Relaxed point defects in SrTa2O4 (Pmmn)

Each is one defect in a periodic cell, named by the atoms that it adds and removes. Nearby atoms may have rearranged, and its site needn't be the most stable one. Unless it was free, the lattice is the bulk crystal's, which may come from another functional.

Sr in place of one O atom (O63Sr17Ta32, charge -4), loosely relaxed in r2SCAN:
112
Lattice="-5.8483 0 10.126 -5.8483 0 -10.126 0 -12.6081 0" pbc="T T T"
O -5.866 -10.828 -10.058
O -5.825 -8.121 -10.06
Ta -5.837 -9.483 -8.356
Sr -5.477 -6.134 -8.104
O -7.326 -4.454 -7.553
O -7.302 -10.76 -7.524
O -4.375 -10.796 -7.501
O -4.369 -8.209 -7.525
O -7.268 -8.121 -7.491
Ta -5.869 -3.068 -6.775
Sr -7.299 -0.06 -6.039
Ta -7.301 -9.468 -5.824
Ta -4.378 -9.486 -5.846
Sr -7.431 -6.235 -5.629
O -5.863 -4.415 -5.051
O -2.951 -1.771 -5.065
O -8.75 -10.829 -5.005
O -5.856 -10.821 -5.008
O -2.906 -10.829 -5.005
O -8.795 -8.18 -4.978
O -2.902 -8.17 -5
O -5.85 -8.147 -4.981
O -5.809 -1.716 -5.024
Ta -4.381 -3.105 -4.259
Ta -7.309 -3.054 -4.212
Sr -4.294 -6.327 -4.082
Sr -4.373 -12.544 -4.021
Ta -8.765 -9.502 -3.291
Ta -5.846 -9.492 -3.295
Ta -2.915 -9.49 -3.293
O -7.279 -4.333 -2.57
O -7.299 -1.745 -2.562
O -7.3 -10.796 -2.467
O -1.464 -10.792 -2.461
O -10.243 -8.191 -2.455
O -7.318 -8.229 -2.471
O -4.389 -8.173 -2.452
O -1.457 -8.219 -2.471
O -10.219 -4.422 -2.546
O -4.391 -4.39 -2.548
O -4.355 -1.794 -2.534
O -10.238 -10.806 -2.431
O -4.377 -10.783 -2.422
Ta -8.754 -3.082 -1.71
Ta -5.819 -3.061 -1.715
Ta -2.921 -3.098 -1.704
Sr -6.775 -6.246 -1.273
Sr -1.727 -6.245 -1.153
Sr -1.449 -0.066 -0.953
Sr -10.017 -6.264 -0.86
Sr -7.29 -0.049 -0.932
Ta -10.229 -9.51 -0.775
Ta -7.301 -9.485 -0.768
Ta -4.372 -9.472 -0.776
Ta -1.455 -9.472 -0.762
O -8.672 -4.44 -0.073
O -8.76 -8.181 0.039
O -5.785 -4.416 -0.01
O -2.936 -4.443 0.013
O -11.673 -1.801 0.018
O -8.773 -1.785 0.016
O -2.919 -1.77 0.005
O -5.802 -1.748 0.009
O -8.747 -10.833 0.066
O -5.842 -10.812 0.064
O -2.893 -10.804 0.073
O -5.831 -8.151 0.084
O -2.912 -8.137 0.079
Ta -7.279 -3.122 0.835
Ta -4.365 -3.1 0.836
Ta -10.206 -3.2 0.86
Ta -1.45 -3.134 0.87
Sr -10.229 -12.584 1.026
Sr -4.355 -12.543 1.036
Sr -4.341 -6.33 1.145
Ta -8.759 -9.475 1.756
Ta -5.845 -9.486 1.767
Ta -2.897 -9.459 1.776
O -7.224 -4.404 2.487
O -4.372 -4.389 2.541
O -10.214 -1.841 2.51
O -7.305 -1.822 2.473
O -4.376 -1.798 2.536
O -1.5 -1.774 2.453
O -7.307 -10.783 2.584
O -4.369 -10.779 2.626
O -7.295 -8.208 2.596
O -4.384 -8.193 2.637
Ta -8.774 -3.18 3.313
Ta -5.828 -3.097 3.355
Ta -2.935 -3.095 3.369
Sr -7.426 -6.236 3.963
Sr -7.332 -0.077 4.069
Ta -7.31 -9.493 4.287
Ta -4.386 -9.499 4.285
O -5.849 -4.423 5.044
O -5.871 -10.839 5.118
O -5.877 -8.186 5.114
O -8.748 -4.433 5.078
O -2.961 -4.39 5.084
O -5.838 -1.758 5.067
O -2.956 -1.74 5.071
Ta -7.31 -3.096 5.901
Ta -4.396 -3.097 5.905
Sr -4.541 -6.342 5.958
Sr -4.394 -12.55 6.092
Ta -5.862 -9.503 6.833
O -7.313 -4.378 7.558
O -7.299 -1.8 7.566
O -4.397 -1.806 7.612
Ta -5.839 -3.121 8.433
O -5.843 -4.53 10.115

Sr in place of one O atom (O63Sr17Ta32, charge +1, atomic moments summing to 0.5 μB), loosely relaxed in r2SCAN:
112
Lattice="-5.8483 0 10.126 -5.8483 0 -10.126 0 -12.6081 0" pbc="T T T"
Ta -5.844 -9.448 -8.39
O -4.431 -4.447 -7.652
O -7.309 -10.724 -7.559
O -7.263 -8.136 -7.565
O -4.375 -10.748 -7.542
O -4.363 -8.121 -7.533
Ta -5.862 -3.073 -6.803
Sr -7.319 -0.027 -6.059
Sr -5.074 -6.191 -5.992
Ta -4.378 -9.482 -5.872
Ta -7.303 -9.434 -5.864
O -8.771 -10.77 -5.05
O -2.969 -4.567 -5.117
O -2.95 -1.856 -5.095
O -5.835 -1.769 -5.092
O -5.863 -10.8 -5.039
O -5.833 -8.197 -5.009
O -8.778 -8.106 -5.007
O -2.933 -8.094 -5.036
Ta -4.432 -3.179 -4.268
Ta -7.325 -3.121 -4.264
Sr -4.387 -12.566 -4.061
Ta -8.764 -9.467 -3.335
Ta -5.852 -9.472 -3.337
Ta -2.92 -9.475 -3.338
Sr -3.191 -6.275 -3.269
O -1.482 -4.518 -2.551
O -7.348 -4.38 -2.607
O -4.392 -1.862 -2.574
O -7.318 -1.814 -2.61
O -10.247 -10.751 -2.482
O -7.31 -10.768 -2.511
O -4.38 -10.773 -2.471
O -1.452 -10.734 -2.5
O -7.313 -8.203 -2.507
O -4.392 -8.186 -2.489
O -1.489 -8.098 -2.484
O -4.446 -4.438 -2.537
O -10.225 -8.167 -2.446
Ta -2.951 -3.151 -1.721
Ta -8.798 -3.099 -1.74
Ta -5.863 -3.122 -1.746
Sr -7.291 -6.236 -1.179
Sr -7.297 -0.052 -1
Sr -1.476 -0.051 -1.031
Ta -10.225 -9.474 -0.815
Ta -7.306 -9.479 -0.815
Ta -4.384 -9.466 -0.823
Ta -1.459 -9.441 -0.808
Sr -1.336 -6.238 -0.705
O -8.778 -4.453 -0.062
O -5.871 -4.466 -0.059
O -8.754 -10.804 0.032
O -5.847 -10.792 0.04
O -2.903 -10.776 0.033
O -0.019 -10.781 0.031
O -11.67 -8.132 0.037
O -8.733 -8.144 0.004
O -5.884 -8.137 -0.008
O -2.913 -8.093 0.019
O -2.95 -4.491 -0.012
O -11.662 -4.439 -0.01
O -8.789 -1.786 -0.023
O -5.837 -1.805 -0.021
O -2.955 -1.807 -0.033
Sr -4.538 -6.35 0.795
Ta -10.238 -3.118 0.799
Ta -7.323 -3.136 0.805
Ta -4.398 -3.149 0.806
Ta -1.472 -3.116 0.82
Sr -10.106 -6.348 0.863
Sr -10.25 -12.539 1.003
Sr -4.372 -12.539 1.03
Ta -8.749 -9.459 1.727
Ta -5.85 -9.439 1.726
Ta -2.903 -9.43 1.726
O -7.325 -4.455 2.443
O -7.308 -8.154 2.543
O -4.359 -4.491 2.497
O -1.454 -4.393 2.508
O -7.318 -1.874 2.486
O -4.421 -1.857 2.498
O -10.211 -1.829 2.5
O -1.497 -1.789 2.451
O -7.29 -10.74 2.566
O -4.376 -10.712 2.587
O -4.368 -8.066 2.572
Ta -8.798 -3.166 3.329
Ta -5.85 -3.166 3.329
Ta -2.938 -3.1 3.337
Sr -2.632 -6.302 3.434
Sr -7.175 -6.248 3.955
Sr -7.327 -0.062 4.044
Ta -4.386 -9.428 4.25
Ta -7.306 -9.439 4.255
O -5.828 -4.503 5.04
O -2.953 -4.435 5.032
O -5.871 -1.829 5.03
O -2.963 -1.777 5.029
O -8.742 -10.798 5.083
O -5.861 -10.765 5.087
O -5.854 -8.086 5.104
Ta -7.329 -3.182 5.877
Ta -4.406 -3.129 5.871
Sr -4.403 -12.535 6.059
Sr -4.385 -6.343 6.213
Ta -5.858 -9.435 6.796
O -7.339 -1.877 7.526
O -4.393 -4.412 7.582
O -4.429 -1.829 7.56
Ta -5.858 -3.139 8.397
O -5.852 -1.791 10.087

Sr in place of one O atom (O63Sr17Ta32, charge -1, atomic moments summing to 0.6 μB), loosely relaxed in r2SCAN:
112
Lattice="-5.8483 0 10.126 -5.8483 0 -10.126 0 -12.6081 0" pbc="T T T"
O -5.861 -10.801 -10.102
Ta -5.837 -9.472 -8.388
O -4.447 -4.421 -7.655
O -7.305 -10.749 -7.554
O -7.258 -8.166 -7.558
O -4.368 -10.771 -7.539
O -4.376 -8.156 -7.539
Ta -5.889 -3.071 -6.802
Sr -5.103 -6.128 -5.996
Sr -7.32 -0.04 -6.039
Ta -4.37 -9.498 -5.871
Ta -7.296 -9.444 -5.862
O -5.839 -1.77 -5.087
O -8.768 -10.777 -5.043
O -5.861 -10.818 -5.04
O -5.817 -8.218 -5.008
O -8.774 -8.11 -5.01
O -2.925 -8.143 -5.019
Ta -7.327 -3.152 -4.288
Ta -4.401 -3.152 -4.257
Sr -4.38 -12.58 -4.071
Ta -8.762 -9.468 -3.332
Ta -5.845 -9.497 -3.336
Ta -2.917 -9.504 -3.333
Sr -3.265 -6.278 -3.259
O -7.348 -4.387 -2.601
O -7.318 -1.817 -2.62
O -10.239 -10.758 -2.48
O -7.315 -10.778 -2.514
O -4.379 -10.807 -2.461
O -10.221 -8.164 -2.451
O -7.304 -8.212 -2.507
O -4.392 -8.239 -2.501
O -1.49 -8.116 -2.483
O -1.485 -4.5 -2.549
O -4.434 -4.388 -2.532
O -4.401 -1.828 -2.543
Ta -5.866 -3.109 -1.755
Ta -8.794 -3.101 -1.745
Ta -2.947 -3.125 -1.717
Sr -7.264 -6.237 -1.175
Sr -7.295 -0.061 -1.014
Sr -1.476 -0.055 -1.024
Ta -10.222 -9.478 -0.815
Ta -7.302 -9.487 -0.815
Ta -4.378 -9.488 -0.82
Ta -1.455 -9.458 -0.805
Sr -1.374 -6.237 -0.706
O -8.777 -4.449 -0.059
O -5.877 -4.445 -0.055
O -8.75 -10.814 0.026
O -5.851 -10.808 0.039
O -2.897 -10.802 0.036
O -11.666 -8.15 0.041
O -5.876 -8.157 -0.002
O -8.73 -8.15 0.008
O -2.903 -8.149 0.042
O -11.668 -4.418 -0.011
O -2.938 -4.435 0.001
O -8.79 -1.774 -0.03
O -5.844 -1.788 -0.021
O -2.962 -1.773 -0.029
Sr -4.499 -6.339 0.73
Ta -10.242 -3.106 0.804
Ta -7.327 -3.123 0.807
Ta -4.403 -3.129 0.81
Ta -1.476 -3.081 0.818
Sr -10.11 -6.341 0.891
Sr -10.241 -12.545 0.998
Sr -4.38 -12.542 1.026
Ta -8.749 -9.47 1.73
Ta -2.902 -9.457 1.734
Ta -5.843 -9.449 1.73
O -7.333 -4.433 2.448
O -1.51 -1.756 2.449
O -7.304 -8.172 2.544
O -4.369 -4.487 2.489
O -1.472 -4.363 2.482
O -7.319 -1.851 2.478
O -10.215 -1.807 2.507
O -4.433 -1.832 2.505
O -7.286 -10.752 2.56
O -4.377 -10.731 2.597
O -4.357 -8.08 2.564
Ta -5.858 -3.154 3.325
Ta -8.804 -3.141 3.335
Ta -2.95 -3.085 3.329
Sr -2.594 -6.279 3.414
Sr -7.241 -6.244 3.95
Sr -7.314 -0.063 4.044
Ta -7.301 -9.452 4.256
Ta -4.382 -9.433 4.251
O -8.797 -4.518 5.015
O -5.84 -4.496 5.036
O -2.988 -4.44 5.017
O -8.777 -1.819 5.022
O -5.861 -1.809 5.031
O -2.971 -1.772 5.031
O -8.734 -10.82 5.083
O -5.856 -10.775 5.087
O -5.854 -8.091 5.104
Ta -7.324 -3.164 5.878
Ta -4.411 -3.126 5.869
Sr -4.402 -12.54 6.061
Sr -4.395 -6.336 6.193
Ta -5.853 -9.441 6.799
O -7.329 -1.854 7.526
O -7.287 -10.753 7.626
O -4.398 -4.413 7.582
O -4.422 -1.822 7.562
Ta -5.858 -3.129 8.396
O -5.841 -1.767 10.084

Ta in place of one Sr atom (O64Sr15Ta33, charge +1), loosely relaxed in r2SCAN:
112
Lattice="-5.8483 0 10.126 -5.8483 0 -10.126 0 -12.6081 0" pbc="T T T"
O -5.833 -8.182 -10.08
O -5.793 -11.036 -9.991
Ta -5.859 -9.524 -8.394
O -4.42 -11.035 -7.617
O -4.375 -8.254 -7.553
O -7.272 -8.17 -7.572
Ta -5.864 -3.103 -6.792
Sr -7.31 -6.241 -6.08
Sr -7.327 -0.044 -6.122
Ta -4.379 -9.52 -5.879
Ta -7.311 -9.449 -5.866
O -2.92 -8.154 -5.054
O -5.833 -8.139 -5.062
O -5.829 -4.468 -5.118
O -5.852 -1.802 -5.093
O -8.76 -10.767 -5.034
O -5.868 -10.804 -5.031
O -2.908 -10.817 -5.027
O -8.752 -8.108 -5.031
Ta -4.388 -3.139 -4.264
Ta -7.313 -3.15 -4.246
Sr -4.386 -6.362 -4.063
Sr -4.427 -12.554 -4.029
Ta -5.846 -9.455 -3.337
Ta -2.905 -9.466 -3.335
Ta -8.754 -9.447 -3.331
O -7.307 -4.458 -2.603
O -4.379 -4.441 -2.576
O -7.317 -1.865 -2.577
O -4.382 -1.861 -2.565
O -10.21 -10.758 -2.484
O -1.456 -10.758 -2.503
O -7.295 -10.732 -2.49
O -4.371 -10.748 -2.469
O -10.238 -8.171 -2.453
O -4.362 -8.161 -2.489
O -1.444 -8.183 -2.483
O -7.296 -8.146 -2.51
Ta -8.774 -3.168 -1.74
Ta -5.842 -3.154 -1.737
Ta -2.932 -3.144 -1.735
Sr -1.557 -0.062 -1.061
Sr -7.326 -6.239 -1.002
Sr -1.408 -6.245 -1.008
Sr -7.499 -0.042 -0.909
Ta -10.2 -9.497 -0.814
Ta -1.448 -9.493 -0.802
Ta -7.291 -9.429 -0.815
Ta -4.374 -9.447 -0.819
O -8.736 -1.9 -0.068
O -5.853 -10.762 0.026
O -2.92 -10.791 0.037
O -8.708 -10.725 -0.001
O -8.774 -8.127 0.049
O -5.848 -8.098 0.024
O -2.873 -8.126 0.023
O -8.811 -4.483 -0.017
O -5.83 -4.502 -0.037
O -2.909 -4.471 -0.037
O -11.679 -4.413 -0.017
O -5.852 -1.831 -0.036
O -2.958 -1.811 -0.024
O -11.62 -1.551 0.098
Ta -7.304 -3.168 0.805
Ta -4.392 -3.159 0.8
Ta -10.22 -3.074 0.79
Ta -1.475 -3.11 0.828
Sr -4.435 -12.549 1.009
Sr -4.358 -6.358 0.982
Sr -10.244 -6.36 1.069
Ta -10.785 -12.587 1.343
Ta -8.733 -9.514 1.707
Ta -5.845 -9.436 1.731
Ta -2.916 -9.44 1.736
O -10.215 -1.588 2.417
O -7.267 -10.757 2.55
O -4.391 -4.462 2.493
O -10.245 -4.358 2.481
O -7.342 -4.442 2.476
O -1.439 -4.438 2.46
O -7.289 -1.861 2.461
O -4.392 -1.875 2.498
O -1.529 -1.877 2.497
O -4.38 -10.728 2.585
O -1.515 -10.72 2.583
O -7.335 -8.177 2.565
O -4.38 -8.135 2.591
Ta -5.844 -3.161 3.326
Ta -2.946 -3.173 3.332
Ta -8.776 -3.099 3.324
Sr -7.305 -6.251 4.045
Sr -7.32 -0.057 4.025
Ta -4.383 -9.44 4.249
Ta -7.304 -9.471 4.254
O -8.795 -4.463 5.008
O -5.85 -4.489 5.037
O -2.937 -4.494 5.035
O -8.783 -1.801 5.032
O -5.84 -1.822 5.027
O -2.945 -1.839 5.026
O -5.849 -10.788 5.088
O -5.866 -8.121 5.099
Ta -4.39 -3.158 5.869
Ta -7.315 -3.146 5.873
Sr -4.374 -12.553 6.058
Sr -4.387 -6.366 6.088
Ta -5.846 -9.467 6.797
O -7.306 -1.848 7.517
O -7.299 -4.426 7.551
O -4.409 -4.442 7.578
O -4.375 -1.855 7.551
Ta -5.835 -3.107 8.386

Ta in place of one Sr atom (O64Sr15Ta33, charge -1, atomic moments summing to 1.4 μB), loosely relaxed in r2SCAN:
112
Lattice="-5.8483 0 10.126 -5.8483 0 -10.126 0 -12.6081 0" pbc="T T T"
O -5.846 -10.697 -10.103
Ta -5.878 -9.415 -8.422
O -7.32 -8.129 -7.57
O -4.388 -10.715 -7.549
O -4.388 -8.138 -7.537
Ta -5.866 -3.19 -6.79
Sr -7.277 -0.05 -6.163
Sr -7.319 -6.247 -6.055
Ta -7.315 -9.439 -5.877
Ta -4.389 -9.421 -5.869
O -8.761 -10.785 -5.051
O -5.843 -4.503 -5.087
O -2.941 -4.504 -5.088
O -5.85 -1.84 -5.104
O -5.86 -10.763 -5.043
O -2.918 -10.763 -5.044
O -8.765 -8.112 -5.043
O -5.865 -8.099 -5.035
O -2.911 -8.101 -5.036
Ta -4.392 -3.157 -4.259
Ta -7.318 -3.151 -4.248
Sr -4.391 -12.551 -4.087
Sr -4.389 -6.357 -4.046
Ta -8.765 -9.454 -3.341
Ta -5.861 -9.451 -3.339
Ta -2.914 -9.452 -3.339
O -7.307 -4.457 -2.606
O -4.392 -4.441 -2.563
O -7.331 -1.855 -2.569
O -4.391 -1.856 -2.579
O -10.236 -10.747 -2.482
O -7.316 -10.747 -2.491
O -4.387 -10.741 -2.493
O -1.459 -10.749 -2.492
O -4.387 -8.152 -2.479
O -10.236 -8.149 -2.49
O -7.309 -8.149 -2.519
O -1.467 -8.149 -2.52
Ta -8.784 -3.183 -1.74
Ta -5.849 -3.141 -1.736
Ta -2.934 -3.141 -1.735
Sr -7.298 -6.244 -1.026
Sr -1.481 -6.244 -1.027
Sr -7.561 -0.042 -0.866
Sr -1.222 -0.041 -0.869
Ta -4.388 -9.452 -0.828
Ta -10.235 -9.428 -0.823
Ta -7.311 -9.434 -0.82
Ta -1.464 -9.434 -0.822
O -5.874 -10.778 0.023
O -2.902 -10.778 0.023
O -8.777 -10.696 0.023
O -8.754 -8.081 0.01
O -5.855 -8.102 0.011
O -2.92 -8.102 0.011
O -0.022 -8.082 0.009
O -8.79 -4.533 -0.037
O -5.829 -4.498 -0.043
O -2.952 -4.498 -0.042
O -8.783 -1.928 -0.042
O -5.867 -1.819 -0.03
O -2.915 -1.819 -0.03
Ta -10.24 -3.188 0.774
Ta -7.313 -3.192 0.807
Ta -4.391 -3.152 0.798
Ta -1.47 -3.189 0.808
Sr -4.391 -12.549 0.94
Sr -10.238 -6.365 1.004
Sr -4.39 -6.356 0.998
Ta -8.746 -9.415 1.704
Ta -5.851 -9.433 1.718
Ta -2.923 -9.432 1.718
Ta -10.25 -12.592 2.027
O -7.294 -10.7 2.546
O -1.481 -10.699 2.547
O -10.242 -4.466 2.497
O -7.303 -4.488 2.47
O -4.392 -4.461 2.496
O -1.48 -4.485 2.472
O -10.234 -1.887 2.48
O -7.302 -1.916 2.469
O -4.393 -1.862 2.488
O -1.484 -1.913 2.469
O -4.387 -10.742 2.565
O -7.303 -8.129 2.555
O -4.387 -8.14 2.584
Ta -8.766 -3.192 3.334
Ta -5.839 -3.171 3.327
Ta -2.945 -3.17 3.327
Sr -7.358 -0.051 3.958
Sr -7.308 -6.249 4.072
Ta -4.387 -9.451 4.236
Ta -7.308 -9.44 4.248
O -5.839 -4.497 5.035
O -2.943 -4.496 5.034
O -8.781 -1.842 5.018
O -5.846 -1.824 5.02
O -2.938 -1.824 5.021
O -5.864 -10.785 5.075
O -5.859 -8.112 5.083
Ta -7.314 -3.151 5.876
Ta -4.391 -3.157 5.862
Sr -4.392 -12.554 6.041
Sr -4.389 -6.365 6.058
Ta -5.859 -9.454 6.785
O -7.325 -4.456 7.519
O -4.392 -4.469 7.545
O -7.301 -1.854 7.555
O -4.391 -1.87 7.561
Ta -5.847 -3.181 8.386
O -5.843 -4.53 10.089
O -5.848 -1.925 10.085

Ta in place of one Sr atom (O64Sr15Ta33, charge -3), loosely relaxed in r2SCAN:
112
Lattice="-5.8483 0 10.126 -5.8483 0 -10.126 0 -12.6081 0" pbc="T T T"
O -5.843 -10.66 -10.103
Ta -5.87 -9.39 -8.419
O -4.376 -10.661 -7.558
O -7.318 -8.105 -7.575
O -4.384 -8.104 -7.535
Ta -5.868 -3.218 -6.788
Sr -7.178 -0.045 -6.238
Sr -7.328 -6.248 -6.045
Ta -7.314 -9.419 -5.879
Ta -4.384 -9.396 -5.871
O -8.757 -10.763 -5.056
O -5.848 -4.529 -5.075
O -2.941 -4.529 -5.076
O -5.863 -1.888 -5.094
O -5.86 -10.72 -5.037
O -2.912 -10.721 -5.039
O -8.765 -8.097 -5.042
O -5.868 -8.075 -5.031
Ta -4.396 -3.178 -4.251
Sr -4.395 -12.56 -4.201
Ta -7.328 -3.168 -4.244
Sr -4.389 -6.358 -4.042
Ta -8.762 -9.447 -3.344
Ta -5.858 -9.438 -3.334
Ta -2.911 -9.44 -3.335
O -7.31 -4.472 -2.605
O -7.338 -1.862 -2.561
O -4.394 -1.861 -2.586
O -10.233 -10.746 -2.493
O -7.315 -10.74 -2.486
O -4.384 -10.735 -2.512
O -1.452 -10.743 -2.487
O -10.234 -8.14 -2.493
O -7.31 -8.134 -2.523
O -4.384 -8.139 -2.471
O -1.459 -8.137 -2.521
O -4.394 -4.455 -2.549
Ta -8.789 -3.195 -1.743
Ta -5.852 -3.144 -1.737
Ta -2.937 -3.145 -1.736
Sr -7.288 -6.242 -1.027
Sr -1.492 -6.244 -1.027
Ta -4.384 -9.453 -0.833
Ta -10.233 -9.411 -0.827
Ta -7.305 -9.418 -0.825
Ta -1.462 -9.421 -0.824
Sr -7.636 -0.035 -0.824
Sr -1.148 -0.035 -0.815
O -5.874 -10.771 0.026
O -2.897 -10.773 0.027
O -8.77 -10.656 0.023
O -8.746 -8.055 0
O -5.847 -8.09 0.003
O -2.921 -8.091 0.005
O -0.023 -8.06 0.002
O -8.791 -4.552 -0.04
O -5.826 -4.508 -0.045
O -2.961 -4.509 -0.044
O -8.781 -1.962 -0.04
O -5.875 -1.823 -0.024
O -2.912 -1.825 -0.023
Ta -10.242 -3.206 0.782
Ta -7.314 -3.213 0.807
Ta -4.394 -3.158 0.8
Ta -1.474 -3.213 0.808
Sr -4.393 -12.549 0.956
Sr -10.237 -6.364 0.987
Sr -4.389 -6.354 0.992
Ta -8.744 -9.386 1.704
Ta -5.845 -9.412 1.715
Ta -2.921 -9.414 1.716
Ta -10.255 -12.602 2.207
O -7.288 -10.667 2.538
O -1.482 -10.668 2.542
O -7.296 -8.101 2.549
O -10.244 -4.497 2.5
O -7.3 -4.514 2.468
O -4.396 -4.478 2.497
O -1.489 -4.513 2.469
O -7.301 -1.951 2.469
O -1.49 -1.95 2.469
O -10.24 -1.942 2.498
O -4.394 -1.875 2.49
O -4.384 -10.722 2.559
O -4.383 -8.118 2.586
Ta -8.77 -3.221 3.338
Ta -5.841 -3.188 3.329
Ta -2.95 -3.189 3.329
Sr -7.472 -0.044 3.879
Sr -7.3 -6.248 4.083
Ta -7.302 -9.419 4.246
Ta -4.385 -9.437 4.234
O -5.835 -4.515 5.04
O -2.954 -4.516 5.04
O -8.774 -1.889 5.031
O -5.859 -1.847 5.015
O -2.933 -1.847 5.015
O -5.865 -10.762 5.067
O -8.751 -8.075 5.096
O -5.854 -8.096 5.084
Ta -7.312 -3.167 5.882
Ta -4.396 -3.164 5.862
Sr -4.397 -12.559 5.97
Sr -4.388 -6.365 6.059
Ta -5.856 -9.447 6.781
O -7.327 -4.472 7.521
O -4.394 -4.481 7.544
O -7.3 -1.862 7.567
O -4.395 -1.871 7.557
Ta -5.849 -3.195 8.384
O -5.844 -4.553 10.086
O -5.854 -1.964 10.086

Ta in place of one Sr atom (O64Sr15Ta33, charge -2, atomic moments summing to 0.6 μB), loosely relaxed in r2SCAN:
112
Lattice="-5.8483 0 10.126 -5.8483 0 -10.126 0 -12.6081 0" pbc="T T T"
O -5.848 -10.663 -10.11
Ta -5.874 -9.395 -8.424
O -4.384 -10.664 -7.551
O -4.386 -8.113 -7.536
Ta -5.867 -3.207 -6.789
Sr -7.248 -0.047 -6.189
Sr -7.32 -6.248 -6.052
Ta -7.314 -9.429 -5.882
Ta -4.386 -9.4 -5.869
O -8.761 -10.77 -5.054
O -5.844 -4.519 -5.08
O -2.94 -4.522 -5.079
O -5.857 -1.871 -5.096
O -5.86 -10.734 -5.039
O -2.914 -10.728 -5.037
O -8.765 -8.102 -5.048
O -5.868 -8.083 -5.034
O -2.906 -8.081 -5.032
Ta -4.392 -3.171 -4.253
Sr -4.383 -12.555 -4.179
Ta -7.321 -3.162 -4.246
Sr -4.391 -6.357 -4.043
Ta -8.764 -9.446 -3.345
Ta -5.86 -9.443 -3.338
Ta -2.913 -9.441 -3.337
O -7.305 -4.468 -2.606
O -4.393 -4.45 -2.554
O -7.337 -1.862 -2.564
O -4.392 -1.857 -2.587
O -10.236 -10.742 -2.49
O -7.319 -10.741 -2.49
O -4.386 -10.739 -2.51
O -1.455 -10.741 -2.49
O -10.235 -8.137 -2.496
O -7.309 -8.137 -2.524
O -4.387 -8.144 -2.475
O -1.464 -8.137 -2.522
Ta -8.787 -3.196 -1.741
Ta -5.85 -3.142 -1.736
Ta -2.934 -3.142 -1.736
Sr -7.291 -6.242 -1.025
Sr -1.49 -6.244 -1.024
Ta -4.388 -9.454 -0.834
Ta -10.237 -9.411 -0.829
Ta -7.309 -9.422 -0.826
Ta -1.466 -9.422 -0.825
Sr -7.616 -0.037 -0.834
Sr -1.163 -0.037 -0.832
O -5.877 -10.776 0.022
O -2.899 -10.777 0.022
O -8.775 -10.661 0.014
O -8.75 -8.062 0.002
O -5.851 -8.095 0.005
O -2.926 -8.096 0.007
O -0.026 -8.063 0.002
O -8.79 -4.548 -0.039
O -5.826 -4.503 -0.043
O -2.959 -4.504 -0.043
O -8.786 -1.957 -0.046
O -5.873 -1.82 -0.027
O -2.911 -1.82 -0.027
Ta -10.242 -3.204 0.778
Ta -7.315 -3.203 0.806
Ta -4.393 -3.153 0.799
Ta -1.472 -3.205 0.806
Sr -4.392 -12.549 0.938
Sr -10.238 -6.364 0.993
Sr -4.391 -6.355 0.994
Ta -8.747 -9.395 1.701
Ta -5.852 -9.424 1.714
Ta -2.922 -9.425 1.714
Ta -10.232 -12.601 2.226
O -7.297 -10.684 2.541
O -1.477 -10.685 2.539
O -7.299 -8.114 2.55
O -10.242 -4.488 2.501
O -7.299 -4.503 2.468
O -4.393 -4.47 2.495
O -1.486 -4.501 2.47
O -10.235 -1.941 2.491
O -7.304 -1.934 2.469
O -4.393 -1.866 2.49
O -1.484 -1.932 2.468
O -4.387 -10.735 2.56
O -4.387 -8.131 2.581
O -1.474 -8.115 2.55
Ta -8.766 -3.213 3.339
Ta -5.839 -3.18 3.329
Ta -2.947 -3.18 3.328
Sr -7.403 -0.047 3.932
Sr -7.307 -6.248 4.074
Ta -7.307 -9.426 4.245
Ta -4.387 -9.443 4.233
O -5.836 -4.511 5.036
O -2.947 -4.51 5.036
O -8.771 -1.879 5.032
O -5.851 -1.84 5.02
O -2.936 -1.841 5.02
O -5.865 -10.771 5.071
O -5.858 -8.101 5.079
Ta -7.311 -3.165 5.881
Ta -4.393 -3.166 5.861
Sr -4.391 -12.557 6.009
Sr -4.388 -6.366 6.052
Ta -5.858 -9.446 6.781
O -7.328 -4.47 7.521
O -4.392 -4.482 7.542
O -7.296 -1.862 7.563
O -4.393 -1.877 7.558
Ta -5.847 -3.197 8.385
O -5.844 -4.549 10.087
O -5.849 -1.958 10.081
